Relaxed structures from a DFT study of B at the coincidence interface of Ru(0001) with β-Si3N4(0001)

They can include metastable forms and reference structures, such as a clean host or a free molecule. Learned potentials proposed many of the starting structures, and made any amorphous part.

A periodic cell (BN96Ru150Si72), relaxed in r2SCAN with the first 67 atoms held:
319
Lattice="13.5215 0 0 -6.7608 11.71 0 0 0 24.551" pbc="T T T"
Ru 2.24 0.791 0.638
Ru 4.955 5.45 0.638
Ru -3.128 5.488 0.618
Ru -0.438 5.472 0.638
Ru 6.314 7.772 0.618
Ru -3.189 10.163 0.618
Ru 4.944 0.763 0.735
Ru -0.457 0.888 0.662
Ru -1.814 3.144 0.735
Ru 6.22 3.066 0.662
Ru 9.002 3.11 0.68
Ru 7.588 5.405 0.707
Ru -1.715 7.775 0.707
Ru 0.995 7.759 0.662
Ru 3.627 7.806 0.735
Ru -0.434 10.147 0.68
Ru -5.877 10.243 0.707
Ru 4.95 10.166 0.68
Ru 7.614 0.785 0.839
Ru 10.392 0.82 0.839
Ru 3.578 3.05 0.823
Ru 0.849 3.183 0.823
Ru 2.329 5.48 0.823
Ru -4.508 7.808 0.788
Ru 2.273 10.108 0.839
N 11.282 1.07 21.818
N 2.063 1.39 21.819
N 6.953 1.432 21.818
N 4.525 4.998 21.819
N 0.169 5.326 21.819
N 8.827 5.316 21.804
N -2.257 8.893 21.804
N 2.044 9.211 21.818
N 6.948 9.215 21.804
Si 9.543 3.704 21.879
Si -1.563 5.524 21.944
Si 5.563 6.399 21.944
Si 5.194 9.401 21.879
Si -1.219 10.318 21.879
Si -4.003 11.5 21.944
N 4.497 0.027 22.009
Si 5.221 1.648 21.953
Si -1.186 2.462 21.953
N -2.228 3.9 22.009
Si 2.723 7.603 21.953
N 4.488 7.787 22.009
N 9.013 0.001 23.216
Si 10.805 0.17 23.215
Si 7.971 1.469 23.215
N 8.974 2.833 23.203
N 2.252 3.904 23.213
Si 8.375 6.158 23.232
N -4.508 7.808 23.184
Si -2.761 8.08 23.232
Si 7.904 9.185 23.232
Si 1.502 10.075 23.215
N -0.181 10.261 23.203
N 4.724 10.329 23.203
Si 1.597 2.174 23.281
Si 4.079 4.202 23.281
Si 1.082 5.337 23.281
N -0.166 2.264 23.372
N 4.882 2.631 23.372
N -2.109 6.414 23.38
N 6.606 6.427 23.38
N 2.041 6.818 23.372
N -4.501 10.583 23.38
Ru 10.341 3.92 2.734
Ru 4.986 8.602 2.733
Ru -1.805 10.901 2.734
Ru 0.915 1.542 2.777
Ru 3.597 1.509 2.805
Ru 6.289 1.57 2.788
Ru 11.736 1.579 2.786
Ru -0.492 3.94 2.806
Ru 2.254 3.905 2.819
Ru 4.969 3.925 2.779
Ru 7.65 3.891 2.759
Ru -1.826 6.235 2.84
Ru 0.878 6.244 2.777
Ru 9.013 6.202 2.755
Ru 3.658 6.264 2.805
Ru 6.313 6.27 2.839
Ru -3.115 8.608 2.755
Ru -0.43 8.588 2.759
Ru 2.258 8.567 2.784
Ru 7.625 8.613 2.754
Ru -4.487 10.917 2.84
Ru 6.301 10.948 2.76
Ru 8.995 1.582 2.862
Ru 0.895 10.903 2.863
Ru 3.635 10.939 2.859
Ru 2.25 0.778 4.905
Ru 4.958 0.774 4.934
Ru 7.648 0.778 4.925
Ru 10.371 0.795 4.932
Ru 13.068 0.783 4.922
Ru 0.886 3.116 4.924
Ru 3.615 3.116 4.923
Ru 6.307 3.119 4.927
Ru 9.016 3.142 4.92
Ru 11.708 3.121 4.931
Ru -0.454 5.469 4.907
Ru 2.253 5.479 4.923
Ru 4.962 5.464 4.907
Ru 7.665 5.459 4.901
Ru 10.357 5.453 4.917
Ru -4.509 7.807 4.899
Ru -1.802 7.813 4.897
Ru 0.903 7.806 4.921
Ru 3.609 7.814 4.928
Ru 6.304 7.818 4.916
Ru -3.147 10.144 4.916
Ru -0.471 10.139 4.92
Ru 2.26 10.133 4.931
Ru 4.976 10.133 4.918
Ru 7.651 10.149 4.902
Ru 2.252 3.906 7.043
Ru 7.669 3.905 7.044
Ru 9.019 6.263 7.04
Ru -3.172 8.582 7.039
Ru 7.673 8.576 7.04
Ru -1.804 10.944 7.046
Ru 11.736 1.548 7.09
Ru 0.899 1.568 7.09
Ru 3.606 1.582 7.091
Ru 6.309 1.582 7.083
Ru 9.023 1.565 7.081
Ru -0.437 3.891 7.091
Ru 4.95 3.903 7.083
Ru 10.374 3.886 7.069
Ru 0.905 6.245 7.086
Ru 3.587 6.241 7.089
Ru 6.316 6.246 7.076
Ru -1.802 6.25 7.076
Ru -0.455 8.59 7.06
Ru 2.234 8.575 7.085
Ru 4.942 8.59 7.066
Ru -4.517 10.93 7.075
Ru 0.893 10.926 7.079
Ru 3.607 10.925 7.06
Ru 6.304 10.927 7.061
Ru 7.723 5.46 9.143
Ru 10.348 5.466 9.145
Ru 6.316 7.821 9.145
Ru -1.837 7.854 9.145
Ru -3.167 10.133 9.14
Ru 7.618 10.098 9.149
Ru -0.434 0.749 9.247
Ru 2.243 0.804 9.16
Ru 7.671 0.784 9.19
Ru 10.367 0.758 9.195
Ru 4.958 0.854 9.204
Ru -1.752 3.078 9.201
Ru 9.006 3.114 9.189
Ru 6.326 3.173 9.222
Ru -0.432 5.455 9.162
Ru 4.936 5.456 9.155
Ru 0.861 7.806 9.238
Ru 3.539 7.774 9.207
Ru 9.008 7.807 9.225
Ru -0.471 10.146 9.174
Ru 2.25 10.136 9.171
Ru 4.947 10.151 9.2
Ru 0.899 3.087 9.263
Ru 3.629 3.145 9.254
Ru 2.222 5.483 9.26
Ru -1.846 6.265 11.109
Ru 6.366 6.272 11.104
Ru -4.523 10.88 11.112
Ru 6.295 1.711 11.243
Ru 10.488 3.892 11.21
Ru 4.893 8.482 11.219
Ru 3.559 10.907 11.245
Ru -1.896 11.037 11.193
Ru 11.704 1.413 11.284
Ru 9.085 1.578 11.294
Ru 2.249 3.908 11.254
Ru 7.686 4.011 11.311
Ru 9.044 6.191 11.306
Ru -3.121 8.629 11.305
Ru -0.558 8.566 11.305
Ru 7.603 8.594 11.309
Ru 2.137 8.652 11.289
Ru 0.847 10.848 11.252
Ru 6.367 10.859 11.316
Ru 0.958 1.505 11.362
Ru 3.551 1.659 11.384
Ru -0.347 3.899 11.376
Ru 4.979 4.012 11.354
Ru 0.824 6.217 11.351
Ru 3.542 6.176 11.369
B 7.663 0.668 12.504
N 2.133 1.375 13.225
N 4.531 5.027 13.226
N 0.168 5.286 13.218
N 8.685 5.251 13.226
N -2.098 8.775 13.208
N 7.029 9.357 13.23
N 11.339 1.199 13.335
Si 5.087 1.538 13.329
Si -1.188 2.594 13.326
Si 9.389 3.677 13.313
Si -1.572 5.57 13.279
Si 5.656 6.378 13.281
Si 2.891 7.557 13.337
N 2.218 9.131 13.344
Si 5.322 9.527 13.313
Si -1.063 10.163 13.281
Si -4.012 11.431 13.278
N -2.208 11.544 13.347
N 11.154 3.956 13.358
N 4.661 7.874 13.357
N 6.858 1.321 13.483
N 2.279 3.897 14.518
N 9.044 0.01 14.639
Si 10.804 0.252 14.644
Si 1.592 2.288 14.617
Si 4.015 4.114 14.619
Si 1.224 5.297 14.614
Si 8.309 6.194 14.633
N -4.475 7.799 14.563
Si -2.717 7.975 14.62
Si 8.022 9.234 14.638
Si 1.63 10.063 14.645
N -0.152 2.517 14.726
N 4.717 2.49 14.728
N -2.021 6.388 14.738
N 6.584 6.375 14.745
N 2.287 6.699 14.726
N -0.123 10.216 14.723
N 4.772 10.36 14.711
N -4.481 10.638 14.745
Si 7.988 1.415 14.798
N 8.962 2.844 14.761
N 4.541 0 16.11
N 11.298 1.058 16.127
N 2.046 1.429 16.099
Si -1.18 2.477 16.146
N -2.229 3.9 16.121
N 4.532 4.935 16.099
N 0.25 5.341 16.093
N 8.808 5.337 16.102
Si -1.509 5.515 16.141
Si 5.561 6.378 16.142
Si 2.765 7.611 16.147
N 4.522 7.811 16.111
N -2.225 8.843 16.083
N 2.068 9.229 16.131
N 7.007 9.242 16.09
Si 5.248 9.431 16.119
Si -1.179 10.267 16.116
Si -3.982 11.527 16.143
N 6.986 1.44 16.199
Si 5.233 1.621 16.165
Si 9.532 3.732 16.151
Si 10.793 0.195 17.547
Si 1.557 2.287 17.54
N 2.268 3.904 17.52
Si 4.022 4.096 17.541
Si 1.227 5.331 17.538
Si 8.312 6.198 17.534
N -4.491 7.811 17.519
Si -2.734 7.995 17.522
Si 7.99 9.238 17.53
Si 1.558 10.092 17.549
N 9.032 0.005 17.558
Si 7.992 1.433 17.603
N -0.201 2.462 17.587
N 4.745 2.485 17.593
N 9.021 2.873 17.579
N -1.996 6.385 17.574
N 6.549 6.361 17.581
N 2.256 6.766 17.584
N -0.204 10.262 17.559
N 4.762 10.292 17.553
N -4.502 10.679 17.578
N 4.514 0.004 19.03
N 11.302 1.037 18.987
N 2.028 1.423 18.986
N 6.986 1.458 19.014
Si 5.224 1.622 19.038
Si -1.194 2.479 19.029
Si 9.53 3.724 19.007
N -2.236 3.91 19.035
N 4.529 4.942 18.985
N 8.789 5.332 18.974
N 0.234 5.352 18.98
Si -1.525 5.525 19.022
Si 5.558 6.38 19.023
Si 2.757 7.615 19.03
N 4.516 7.805 19.029
N -2.23 8.844 18.965
N 2.024 9.224 18.989
N 6.994 9.255 18.966
Si 5.232 9.421 18.99
Si -1.203 10.285 18.99
Si -4.002 11.524 19.024
N 9.021 0.002 20.447
Si 10.784 0.181 20.41
Si 7.986 1.438 20.428
Si 1.544 2.287 20.419
N 9.027 2.867 20.426
N 2.256 3.905 20.44
Si 4.013 4.097 20.419
Si 1.213 5.332 20.42
Si 8.301 6.199 20.4
N -4.503 7.81 20.418
Si -2.748 7.995 20.395
Si 7.98 9.236 20.399
Si 1.532 10.095 20.412
N -0.227 10.282 20.422
N 4.739 10.274 20.418
N -0.21 2.465 20.474
N 4.735 2.488 20.475
N -2.023 6.385 20.465
N 6.545 6.375 20.469
N 2.245 6.762 20.471
N -4.508 10.667 20.466

A periodic cell (BN96Ru150Si72), relaxed in r2SCAN with the first 67 atoms held:
319
Lattice="13.5215 0 0 -6.7608 11.71 0 0 0 24.551" pbc="T T T"
Ru 2.24 0.791 0.638
Ru 4.955 5.45 0.638
Ru -3.128 5.488 0.618
Ru -0.438 5.472 0.638
Ru 6.314 7.772 0.618
Ru -3.189 10.163 0.618
Ru 4.944 0.763 0.735
Ru -0.457 0.888 0.662
Ru -1.814 3.144 0.735
Ru 6.22 3.066 0.662
Ru 9.002 3.11 0.68
Ru 7.588 5.405 0.707
Ru -1.715 7.775 0.707
Ru 0.995 7.759 0.662
Ru 3.627 7.806 0.735
Ru -0.434 10.147 0.68
Ru -5.877 10.243 0.707
Ru 4.95 10.166 0.68
Ru 7.614 0.785 0.839
Ru 10.392 0.82 0.839
Ru 3.578 3.05 0.823
Ru 0.849 3.183 0.823
Ru 2.329 5.48 0.823
Ru -4.508 7.808 0.788
Ru 2.273 10.108 0.839
N 11.282 1.07 21.818
N 2.063 1.39 21.819
N 6.953 1.432 21.818
N 4.525 4.998 21.819
N 0.169 5.326 21.819
N 8.827 5.316 21.804
N -2.257 8.893 21.804
N 2.044 9.211 21.818
N 6.948 9.215 21.804
Si 9.543 3.704 21.879
Si -1.563 5.524 21.944
Si 5.563 6.399 21.944
Si 5.194 9.401 21.879
Si -1.219 10.318 21.879
Si -4.003 11.5 21.944
N 4.497 0.027 22.009
Si 5.221 1.648 21.953
Si -1.186 2.462 21.953
N -2.228 3.9 22.009
Si 2.723 7.603 21.953
N 4.488 7.787 22.009
N 9.013 0.001 23.216
Si 10.805 0.17 23.215
Si 7.971 1.469 23.215
N 8.974 2.833 23.203
N 2.252 3.904 23.213
Si 8.375 6.158 23.232
N -4.508 7.808 23.184
Si -2.761 8.08 23.232
Si 7.904 9.185 23.232
Si 1.502 10.075 23.215
N -0.181 10.261 23.203
N 4.724 10.329 23.203
Si 1.597 2.174 23.281
Si 4.079 4.202 23.281
Si 1.082 5.337 23.281
N -0.166 2.264 23.372
N 4.882 2.631 23.372
N -2.109 6.414 23.38
N 6.606 6.427 23.38
N 2.041 6.818 23.372
N -4.501 10.583 23.38
Ru 10.338 3.919 2.737
Ru 4.984 8.602 2.733
Ru -1.808 10.9 2.735
Ru 0.91 1.541 2.785
Ru 3.59 1.509 2.806
Ru 6.285 1.569 2.787
Ru 11.73 1.578 2.789
Ru -0.496 3.94 2.802
Ru 2.251 3.903 2.82
Ru 4.963 3.924 2.78
Ru 7.646 3.89 2.76
Ru -1.83 6.235 2.841
Ru 0.875 6.245 2.778
Ru 9.007 6.202 2.756
Ru 3.653 6.264 2.808
Ru 6.309 6.27 2.842
Ru -3.119 8.607 2.756
Ru -0.435 8.587 2.761
Ru 2.255 8.566 2.785
Ru 7.621 8.612 2.756
Ru -4.491 10.916 2.839
Ru 6.297 10.945 2.768
Ru 8.991 1.582 2.862
Ru 0.889 10.902 2.86
Ru 3.631 10.939 2.86
Ru 2.241 0.777 4.915
Ru 4.951 0.771 4.934
Ru 7.634 0.778 4.928
Ru 10.358 0.794 4.938
Ru 13.057 0.779 4.922
Ru 0.879 3.114 4.929
Ru 3.607 3.112 4.933
Ru 6.298 3.119 4.925
Ru 9.006 3.143 4.919
Ru 11.697 3.123 4.939
Ru -0.462 5.469 4.906
Ru 2.244 5.477 4.923
Ru 4.953 5.462 4.91
Ru 7.656 5.456 4.903
Ru 10.347 5.453 4.917
Ru -1.808 7.815 4.899
Ru 0.895 7.806 4.924
Ru 3.6 7.813 4.931
Ru 6.296 7.817 4.925
Ru 9.007 7.804 4.902
Ru -3.151 10.143 4.918
Ru -0.48 10.14 4.921
Ru 2.251 10.134 4.926
Ru 4.966 10.132 4.927
Ru 7.643 10.146 4.91
Ru 2.239 3.901 7.047
Ru 9.007 6.259 7.04
Ru -3.18 8.585 7.044
Ru 7.664 8.573 7.044
Ru 11.722 1.546 7.082
Ru 0.888 1.564 7.099
Ru 3.586 1.578 7.098
Ru 6.294 1.582 7.087
Ru 9.001 1.561 7.078
Ru -0.444 3.895 7.078
Ru 4.937 3.896 7.089
Ru 7.655 3.9 7.059
Ru 10.361 3.887 7.07
Ru 0.898 6.245 7.086
Ru 3.574 6.237 7.091
Ru 6.304 6.238 7.079
Ru -1.814 6.255 7.074
Ru -0.467 8.595 7.063
Ru 2.224 8.577 7.084
Ru 4.928 8.585 7.067
Ru -4.521 10.932 7.065
Ru -1.81 10.941 7.072
Ru 0.882 10.929 7.079
Ru 3.592 10.915 7.065
Ru 6.291 10.915 7.07
Ru -0.446 5.464 9.149
Ru 7.712 5.455 9.148
Ru 10.334 5.466 9.143
Ru 6.308 7.814 9.144
Ru 7.616 10.091 9.129
Ru 13.065 0.736 9.214
Ru 2.218 0.804 9.172
Ru 4.932 0.849 9.21
Ru 7.636 0.79 9.194
Ru 10.334 0.761 9.193
Ru -1.762 3.103 9.186
Ru 8.995 3.108 9.194
Ru 6.302 3.158 9.241
Ru 4.916 5.443 9.156
Ru 0.844 7.808 9.241
Ru 3.521 7.768 9.209
Ru 9.004 7.801 9.224
Ru -1.844 7.864 9.151
Ru -3.18 10.135 9.151
Ru 2.216 10.143 9.201
Ru 4.938 10.149 9.217
Ru -0.465 10.154 9.206
Ru 0.875 3.068 9.273
Ru 3.608 3.128 9.268
Ru 2.205 5.477 9.259
Ru -1.854 6.272 11.106
Ru 6.344 6.251 11.099
Ru -4.544 10.885 11.127
Ru 8.992 1.517 11.24
Ru 11.619 1.514 11.225
Ru 10.47 3.906 11.216
Ru 4.879 8.453 11.206
Ru 3.505 10.927 11.243
Ru -1.906 11.039 11.216
Ru 6.389 1.641 11.274
Ru 2.224 3.889 11.259
Ru 7.674 3.992 11.305
Ru 0.817 6.234 11.347
Ru 9.019 6.19 11.307
Ru 7.609 8.545 11.298
Ru -3.142 8.647 11.312
Ru -0.566 8.575 11.326
Ru 2.114 8.653 11.28
Ru 0.905 10.981 11.26
Ru 3.514 1.657 11.409
Ru -0.368 3.943 11.36
Ru 4.956 3.983 11.354
Ru 3.527 6.147 11.384
Ru 6.324 10.741 11.46
Ru 0.862 1.52 11.577
B 12.75 0.553 12.678
N 4.527 5.043 13.221
N 0.164 5.314 13.227
N 8.691 5.287 13.237
N -2.127 8.775 13.22
N 7.03 9.309 13.226
N 2.167 1.405 13.267
N 6.84 1.379 13.318
Si 5.126 1.547 13.327
Si -1.058 2.728 13.331
Si 9.402 3.728 13.306
Si -1.574 5.604 13.28
Si 5.65 6.394 13.279
Si 2.882 7.565 13.319
N 2.2 9.144 13.314
Si 5.316 9.533 13.325
Si -1.113 10.168 13.297
Si -4.017 11.446 13.29
N 11.655 1.136 13.433
N 11.172 3.97 13.377
N 4.649 7.891 13.354
N -2.226 11.558 13.364
N 9.07 0.025 14.537
N 2.29 3.931 14.53
Si 7.942 1.402 14.617
Si 4.023 4.129 14.616
Si 1.223 5.319 14.621
Si 8.302 6.209 14.642
N -4.481 7.809 14.585
Si -2.729 7.981 14.636
Si 8.02 9.24 14.646
Si 1.633 10.077 14.619
Si 10.805 0.238 14.704
Si 1.627 2.325 14.658
N 4.693 2.499 14.721
N 8.987 2.821 14.705
N -2.028 6.4 14.747
N 6.577 6.392 14.744
N 2.282 6.723 14.72
N -0.122 10.237 14.704
N 4.771 10.358 14.735
N -0.107 2.613 14.783
N -4.501 10.653 14.753
N 4.541 0.007 16.109
N 11.308 1.074 16.144
N 2.054 1.439 16.121
N 6.999 1.431 16.107
Si 5.244 1.63 16.139
Si 9.523 3.718 16.121
N -2.235 3.909 16.123
N 4.536 4.946 16.099
N 8.797 5.329 16.095
N 0.248 5.364 16.1
Si -1.512 5.525 16.146
Si 5.56 6.386 16.144
Si 2.763 7.625 16.141
N 4.52 7.818 16.117
N -2.222 8.854 16.088
N 2.069 9.247 16.113
N 7.005 9.246 16.097
Si 5.249 9.429 16.138
Si -1.176 10.281 16.112
Si -1.169 2.508 16.167
Si -3.981 11.534 16.152
N 9.036 0.009 17.527
Si 7.986 1.433 17.538
N 2.27 3.913 17.524
Si 4.028 4.099 17.537
Si 1.227 5.342 17.541
Si 8.312 6.195 17.531
N -4.49 7.811 17.52
Si -2.733 8.002 17.526
Si 7.992 9.239 17.535
Si 1.561 10.099 17.54
Si 10.793 0.201 17.562
Si 1.56 2.297 17.557
N -0.198 2.471 17.607
N 4.76 2.49 17.577
N 9.016 2.871 17.554
N -2 6.39 17.579
N 6.55 6.368 17.581
N 2.255 6.779 17.58
N -0.201 10.269 17.554
N 4.764 10.299 17.564
N -4.502 10.682 17.583
N 4.516 0.007 19.027
N 11.3 1.042 18.996
N 2.031 1.427 18.994
N 6.993 1.454 18.977
Si 5.232 1.625 19.024
Si -1.197 2.484 19.041
Si 9.523 3.719 18.993
N -2.241 3.91 19.033
N 4.532 4.944 18.983
N 8.786 5.329 18.97
N 0.233 5.356 18.982
Si -1.527 5.526 19.023
Si 5.559 6.382 19.023
Si 2.759 7.621 19.028
N 4.518 7.808 19.031
N -2.228 8.848 18.967
N 2.025 9.23 18.982
N 6.995 9.256 18.969
Si 5.233 9.423 18.997
Si -1.201 10.29 18.988
Si -3.999 11.526 19.028
N 9.018 0.002 20.438
Si 10.779 0.182 20.414
Si 7.98 1.439 20.41
Si 1.546 2.291 20.425
N 9.022 2.868 20.419
N 2.258 3.908 20.442
Si 4.017 4.097 20.417
Si 1.213 5.335 20.42
Si 8.302 6.197 20.399
N -4.502 7.809 20.417
Si -2.747 7.996 20.396
Si 7.981 9.235 20.401
Si 1.532 10.095 20.41
N -0.226 10.283 20.421
N 4.737 10.276 20.422
N -0.209 2.468 20.48
N 4.742 2.488 20.467
N -2.024 6.385 20.465
N 6.545 6.376 20.469
N 2.244 6.766 20.469
N -4.506 10.667 20.467

A periodic cell (BN96Ru150Si72), relaxed in r2SCAN with the first 67 atoms held:
319
Lattice="13.5215 0 0 -6.7608 11.71 0 0 0 24.551" pbc="T T T"
Ru 2.24 0.791 0.638
Ru 4.955 5.45 0.638
Ru -3.128 5.488 0.618
Ru -0.438 5.472 0.638
Ru 6.314 7.772 0.618
Ru -3.189 10.163 0.618
Ru 4.944 0.763 0.735
Ru -0.457 0.888 0.662
Ru -1.814 3.144 0.735
Ru 6.22 3.066 0.662
Ru 9.002 3.11 0.68
Ru 7.588 5.405 0.707
Ru -1.715 7.775 0.707
Ru 0.995 7.759 0.662
Ru 3.627 7.806 0.735
Ru -0.434 10.147 0.68
Ru -5.877 10.243 0.707
Ru 4.95 10.166 0.68
Ru 7.614 0.785 0.839
Ru 10.392 0.82 0.839
Ru 3.578 3.05 0.823
Ru 0.849 3.183 0.823
Ru 2.329 5.48 0.823
Ru -4.508 7.808 0.788
Ru 2.273 10.108 0.839
N 11.282 1.07 21.818
N 2.063 1.39 21.819
N 6.953 1.432 21.818
N 4.525 4.998 21.819
N 0.169 5.326 21.819
N 8.827 5.316 21.804
N -2.257 8.893 21.804
N 2.044 9.211 21.818
N 6.948 9.215 21.804
Si 9.543 3.704 21.879
Si -1.563 5.524 21.944
Si 5.563 6.399 21.944
Si 5.194 9.401 21.879
Si -1.219 10.318 21.879
Si -4.003 11.5 21.944
N 4.497 0.027 22.009
Si 5.221 1.648 21.953
Si -1.186 2.462 21.953
N -2.228 3.9 22.009
Si 2.723 7.603 21.953
N 4.488 7.787 22.009
N 9.013 0.001 23.216
Si 10.805 0.17 23.215
Si 7.971 1.469 23.215
N 8.974 2.833 23.203
N 2.252 3.904 23.213
Si 8.375 6.158 23.232
N -4.508 7.808 23.184
Si -2.761 8.08 23.232
Si 7.904 9.185 23.232
Si 1.502 10.075 23.215
N -0.181 10.261 23.203
N 4.724 10.329 23.203
Si 1.597 2.174 23.281
Si 4.079 4.202 23.281
Si 1.082 5.337 23.281
N -0.166 2.264 23.372
N 4.882 2.631 23.372
N -2.109 6.414 23.38
N 6.606 6.427 23.38
N 2.041 6.818 23.372
N -4.501 10.583 23.38
Ru 10.343 3.922 2.735
Ru 4.988 8.602 2.734
Ru -1.801 10.901 2.735
Ru 0.919 1.543 2.778
Ru 3.599 1.51 2.806
Ru 6.292 1.571 2.787
Ru 11.739 1.579 2.786
Ru -0.49 3.941 2.807
Ru 2.256 3.906 2.819
Ru 4.971 3.926 2.779
Ru 7.653 3.891 2.761
Ru -1.823 6.237 2.843
Ru 0.882 6.247 2.779
Ru 9.015 6.203 2.756
Ru 3.659 6.266 2.807
Ru 6.316 6.271 2.841
Ru -3.113 8.609 2.756
Ru -0.428 8.588 2.76
Ru 2.261 8.567 2.787
Ru 7.628 8.614 2.755
Ru -4.484 10.917 2.841
Ru 6.303 10.948 2.76
Ru 8.997 1.584 2.862
Ru 0.898 10.904 2.861
Ru 3.635 10.94 2.862
Ru -0.45 0.785 4.924
Ru 2.255 0.778 4.908
Ru 4.966 0.774 4.933
Ru 7.652 0.78 4.934
Ru 10.375 0.796 4.93
Ru 0.892 3.119 4.923
Ru 3.622 3.117 4.925
Ru 6.314 3.122 4.924
Ru 9.02 3.147 4.922
Ru 11.712 3.125 4.931
Ru -0.448 5.471 4.908
Ru 2.258 5.481 4.927
Ru 4.966 5.465 4.909
Ru 7.67 5.458 4.904
Ru 10.361 5.455 4.921
Ru -4.503 7.808 4.902
Ru -1.797 7.817 4.901
Ru 0.908 7.808 4.928
Ru 3.613 7.817 4.934
Ru 6.31 7.819 4.918
Ru -3.139 10.148 4.918
Ru -0.465 10.144 4.922
Ru 2.266 10.141 4.929
Ru 4.978 10.137 4.922
Ru 7.657 10.149 4.901
Ru 2.262 3.908 7.044
Ru 9.027 6.265 7.043
Ru -3.163 8.587 7.043
Ru 7.684 8.579 7.042
Ru 0.909 1.57 7.088
Ru 3.617 1.585 7.092
Ru 6.324 1.587 7.091
Ru 9.029 1.569 7.08
Ru 11.749 1.557 7.088
Ru -0.428 3.894 7.092
Ru 4.963 3.903 7.089
Ru 7.677 3.904 7.066
Ru 10.384 3.89 7.07
Ru 0.915 6.249 7.086
Ru 3.597 6.243 7.092
Ru 6.327 6.241 7.077
Ru -1.794 6.256 7.076
Ru -0.443 8.596 7.054
Ru 2.246 8.584 7.091
Ru 4.952 8.587 7.058
Ru -4.503 10.931 7.076
Ru -1.786 10.948 7.069
Ru 0.906 10.937 7.083
Ru 3.62 10.929 7.086
Ru 6.316 10.93 7.061
Ru 10.36 5.471 9.146
Ru 6.335 7.81 9.144
Ru -1.82 7.867 9.147
Ru -3.143 10.138 9.147
Ru 7.64 10.101 9.149
Ru -0.421 0.753 9.242
Ru 2.258 0.807 9.158
Ru 7.685 0.791 9.203
Ru 10.39 0.786 9.185
Ru 4.974 0.855 9.203
Ru -1.733 3.088 9.211
Ru 9.028 3.121 9.21
Ru 6.336 3.164 9.246
Ru -0.419 5.46 9.158
Ru 4.951 5.455 9.162
Ru 7.735 5.458 9.153
Ru -4.498 7.808 9.23
Ru 0.864 7.809 9.246
Ru 3.546 7.784 9.21
Ru 4.982 10.143 9.178
Ru -0.44 10.151 9.183
Ru 2.253 10.166 9.204
Ru 0.911 3.094 9.261
Ru 3.644 3.143 9.262
Ru 2.231 5.484 9.256
Ru -1.833 6.287 11.106
Ru 6.372 6.269 11.116
Ru -4.5 10.888 11.11
Ru 10.511 3.917 11.219
Ru 4.917 8.464 11.201
Ru -1.846 11.042 11.21
Ru 11.735 1.428 11.288
Ru 9.063 1.527 11.253
Ru 6.444 1.631 11.268
Ru 2.264 3.908 11.254
Ru 7.701 3.996 11.33
Ru 9.051 6.194 11.308
Ru -3.108 8.647 11.31
Ru -0.539 8.573 11.313
Ru 2.128 8.618 11.28
Ru 7.613 8.598 11.305
Ru 3.624 10.931 11.269
Ru 6.4 10.866 11.313
Ru 0.934 10.981 11.298
Ru 0.98 1.512 11.356
Ru 3.577 1.663 11.378
Ru -0.333 3.907 11.383
Ru 4.984 3.994 11.357
Ru 0.834 6.231 11.361
Ru 3.562 6.161 11.368
B 2.405 10.695 12.922
N 2.109 1.409 13.226
N 4.508 5.062 13.225
N 0.145 5.317 13.219
N 8.659 5.281 13.228
N -2.151 8.796 13.238
N 6.99 9.397 13.21
N 11.333 1.26 13.344
N 6.797 1.426 13.312
Si 5.092 1.58 13.313
Si -1.194 2.649 13.327
Si 9.383 3.723 13.298
Si -1.59 5.612 13.279
Si 5.62 6.427 13.276
Si 2.87 7.61 13.293
N 4.624 7.94 13.347
Si 5.276 9.607 13.272
Si -1.138 10.185 13.308
Si -4.039 11.466 13.28
N 11.14 4 13.361
N 2.195 9.28 13.441
N -2.242 11.583 13.362
N 2.259 11.61 14.372
N 2.254 3.94 14.52
Si 10.844 0.264 14.614
Si 7.893 1.42 14.584
Si 1.574 2.322 14.618
Si 3.991 4.139 14.612
Si 1.199 5.338 14.606
Si 8.271 6.215 14.629
N 9.005 7.819 14.567
Si -2.764 7.991 14.639
Si 7.985 9.259 14.623
N -0.168 2.547 14.732
N 4.662 2.511 14.724
N 8.948 2.813 14.703
N -2.048 6.412 14.748
N 6.549 6.409 14.74
N 2.236 6.783 14.696
N 4.786 10.386 14.729
N -4.518 10.662 14.741
Si 1.483 10.002 14.816
N -0.209 10.22 14.771
N 4.498 0.017 16.123
N 11.252 1.067 16.114
N 2.016 1.447 16.095
N 6.983 1.405 16.09
Si 5.216 1.631 16.131
Si -1.207 2.491 16.139
Si 9.497 3.717 16.112
N 11.261 3.906 16.109
N 4.501 4.959 16.097
N 8.77 5.33 16.083
N 0.23 5.364 16.093
Si -1.536 5.525 16.141
Si 5.537 6.392 16.14
N 4.5 7.828 16.111
N -2.274 8.852 16.11
N 6.99 9.249 16.09
Si 5.242 9.442 16.121
Si -4.024 11.545 16.142
Si 2.757 7.602 16.158
N 2.013 9.204 16.215
Si -1.256 10.281 16.163
Si 10.772 0.191 17.538
Si 7.965 1.433 17.529
Si 1.532 2.293 17.538
N 8.992 2.87 17.547
N 2.251 3.905 17.52
Si 4.008 4.1 17.535
Si 1.207 5.329 17.539
Si 8.289 6.19 17.526
N 9.006 7.804 17.523
Si -2.763 7.99 17.54
Si 7.973 9.238 17.528
N 2.245 11.707 17.493
N -0.228 2.463 17.58
N 4.753 2.494 17.573
N -2.019 6.385 17.581
N 6.528 6.365 17.576
N 2.248 6.757 17.588
Si 1.517 10.097 17.607
N -0.24 10.271 17.58
N 4.745 10.295 17.555
N -4.528 10.686 17.576
N 4.495 0.009 19.034
N 11.278 1.036 18.978
N 2.011 1.427 18.98
N 6.981 1.451 18.972
Si 5.218 1.625 19.023
Si -1.214 2.478 19.027
Si 9.508 3.717 18.988
N 11.265 3.905 19.026
N 4.517 4.942 18.982
N 0.219 5.349 18.982
N 8.77 5.325 18.964
Si -1.541 5.52 19.023
Si 5.546 6.379 19.022
Si 2.749 7.61 19.036
N 4.504 7.807 19.028
N -2.251 8.844 18.976
N 2.007 9.222 19.013
N 6.982 9.255 18.966
Si 5.221 9.423 18.992
Si -1.231 10.289 19.011
Si -4.021 11.528 19.023
N 9.01 0.003 20.429
Si 10.775 0.182 20.41
Si 7.973 1.441 20.407
Si 1.536 2.287 20.419
N 9.015 2.868 20.416
N 2.251 3.904 20.439
Si 4.01 4.096 20.419
Si 1.207 5.329 20.42
Si 8.294 6.194 20.398
N 9.01 7.806 20.418
Si -2.758 7.991 20.404
Si 7.973 9.235 20.398
Si 1.523 10.098 20.428
N -0.235 10.286 20.426
N 4.731 10.276 20.419
N -0.22 2.462 20.468
N 4.738 2.489 20.467
N -2.032 6.381 20.466
N 6.538 6.374 20.464
N 2.239 6.76 20.473
N -4.516 10.668 20.465
